Relaxed structures: BaMo on amorphous Al2O3

The learned potential PET-MAD made the oxide and the electrode by melting and quenching. DFT then relaxed the atoms toward forces of 0.1 eV/Å.

A periodic stack of oxide and electrode (Al58Ba16Mo15O87), relaxed in r2SCAN:
176
Lattice="10.5 0 0 0 10.5 0 0 0 27.4098" pbc="T T T"
O 7.902 9.901 0.082
Al 3.629 1.517 0.266
O 4.53 3.048 0.35
O 5.587 7.792 0.392
Al 9.163 5.584 0.549
Al 1.913 5.772 0.534
O 4.971 0.189 0.6
Al 4.315 9.046 0.646
O 8.56 3.877 0.842
Al 9.722 9.877 0.797
Al 6.17 3.444 0.894
Al 6.686 0.257 1.015
O 1.095 9.835 1.01
O 9.776 1.107 1.097
O 7.071 1.949 1.131
O 0.277 5.338 1.115
O 8.104 6.758 1.101
O 2.074 7.385 1.294
Al 1.143 1.088 1.552
Al 6.481 6.702 1.56
O 5.682 5.067 1.704
Al 8.826 2.379 1.896
O 2.928 1.528 2.106
O 2.445 4.789 2.096
O 9.395 8.982 2.28
O 3.895 9.104 2.396
O 0.199 2.819 2.608
Al 4.103 4.987 2.6
Al 0.76 4.507 2.652
O 6.703 9.941 2.657
Al 2.752 7.812 2.854
O 6.734 7.362 3.234
Al 7.932 8.726 3.24
O 0.751 0.389 3.349
O 4.014 6.607 3.364
O 8.118 2.219 3.48
Al 5.075 9.917 3.498
Al 3.556 2.184 3.608
Al 0.085 9.284 3.577
O 4.44 3.765 3.83
O 5.02 1.149 3.951
O 1.465 8.195 4.048
Al 0.565 1.928 4.144
O 0.193 5.072 4.161
Al 6.768 1.72 4.432
Al 5.394 7.146 4.399
O 2.116 2.746 4.604
O 9.116 8.887 4.646
O 5.056 8.793 4.843
O 7.268 0.447 5.514
Al 5.1 4.114 5.51
O 5.742 5.789 5.47
O 10.249 1.458 5.598
O 6.47 3.007 5.644
Al 10.159 5.277 5.785
Al 1.507 7.571 5.78
Al 2.247 4.21 5.861
O 2.218 5.984 5.915
O 8.503 4.877 6.237
Al 8.79 0.661 6.29
O 10.31 7.029 6.276
Al 9.007 8.269 6.345
O 3.779 3.797 6.57
O 0.638 3.947 6.677
Al 7.058 5.892 6.734
O 7.46 7.551 6.686
Al 7.645 3.44 6.954
O 1.894 8.774 6.981
Al 0.12 2.31 7.159
Ba 5.695 9.593 7.223
O 9.062 9.75 7.264
O 8.789 2.175 7.411
O 6.566 4.561 7.797
O 0.94 1.149 8.12
Al 2.135 10.248 8.143
Ba 1.847 6.911 8.927
Ba 4.675 3.274 9.133
Ba 9.392 0.1 9.783
Ba 4.871 9.828 11.259
Mo 7.137 1.633 11.884
Ba 0.725 3.407 11.934
Ba 7.452 5.928 12.18
Ba 1.414 9.387 12.427
Mo 5.038 2.945 12.655
Mo 7.741 10.29 13.387
Mo 7.864 2.829 13.85
Mo 10.119 1.015 13.868
Ba 3.316 5.984 13.985
Mo 3.206 2.063 14.138
Mo 5.58 0.966 14.188
Mo 5.843 8.488 14.372
Mo 5.81 3.987 14.689
Mo 3.657 9.8 14.857
Mo 1.517 0.873 15.409
Ba 9.533 8.3 15.375
Mo 8.368 1.008 15.601
Ba 10.012 3.927 15.957
Mo 6.257 9.686 16.194
Mo 6.159 2.249 16.284
Mo 4.106 0.562 16.721
Ba 6.725 5.946 17.67
Ba 3.236 3.49 17.776
Ba 3.2 8.231 18.09
Ba 0.447 0.46 18.908
O 8.974 5.634 18.994
Ba 6.433 0.742 19.277
Al 9.646 4.323 19.997
Al 9.715 6.939 19.962
O 0.406 8.244 19.992
O 10.306 2.696 20.068
O 3.779 3.632 20.417
O 0.274 5.545 20.664
O 8.684 0.507 20.915
O 8.421 7.79 20.937
O 2.301 0.966 21.011
O 6.276 5.833 21.016
O 8.397 3.751 21.243
Al 4.743 4.831 21.277
Al 9.241 2.116 21.365
Al 2.772 2.577 21.437
O 2.768 8.743 21.543
Al 3.665 10.379 21.526
Al 1.054 8.416 21.608
Al 8.72 9.434 21.697
Al 1.656 5.432 21.767
O 3.423 5.94 21.755
Al 6.923 7.349 22.015
Al 7.241 4.738 22.103
O 1.695 3.771 22.333
O 5.764 3.888 22.523
O 10.359 9.409 22.483
O 1.242 6.944 22.634
Al 3.538 7.528 22.645
O 5.29 7.795 22.633
O 7.331 9.118 22.739
O 3.642 2.376 22.953
O 9.493 2.072 23.116
O 7.722 6.092 23.166
O 4.057 10.163 23.345
Al 5.684 9.422 23.404
Al 5.234 2.598 23.685
O 6.603 1.535 23.996
Al 2.707 3.592 23.992
O 10.148 5.067 24.087
Al 10.26 3.301 24.226
Al 8.292 1.372 24.338
Al 10.447 9.394 24.273
O 2.365 5.321 24.39
Al 0.881 6.391 24.396
O 3.092 7.852 24.359
O 10.036 7.636 24.49
Al 8.733 6.356 24.658
O 1.336 2.666 24.763
O 8.939 10.251 24.824
O 4.297 3.516 24.929
O 1.379 10.141 24.969
Al 3.526 9.625 25.065
O 5.397 9.091 25.181
O 8.954 2.682 25.406
Al 3.195 6.463 25.549
O 7.616 7.599 25.535
O 4.997 6.167 25.57
Al 1.816 1.223 25.701
O 3.528 0.823 25.873
Al 5.907 7.593 25.966
Al 8.492 9.011 26.092
O 8.876 5.391 26.207
O 1.446 6.83 26.265
Al 4.716 4.409 26.362
Al 8.176 3.799 26.471
O 6.477 4.053 26.633
O 3.143 8.828 26.768
O 10.086 8.759 26.842
O 3.273 5.279 26.982
Al 1.408 8.458 27.286
O 1.777 1.738 27.382
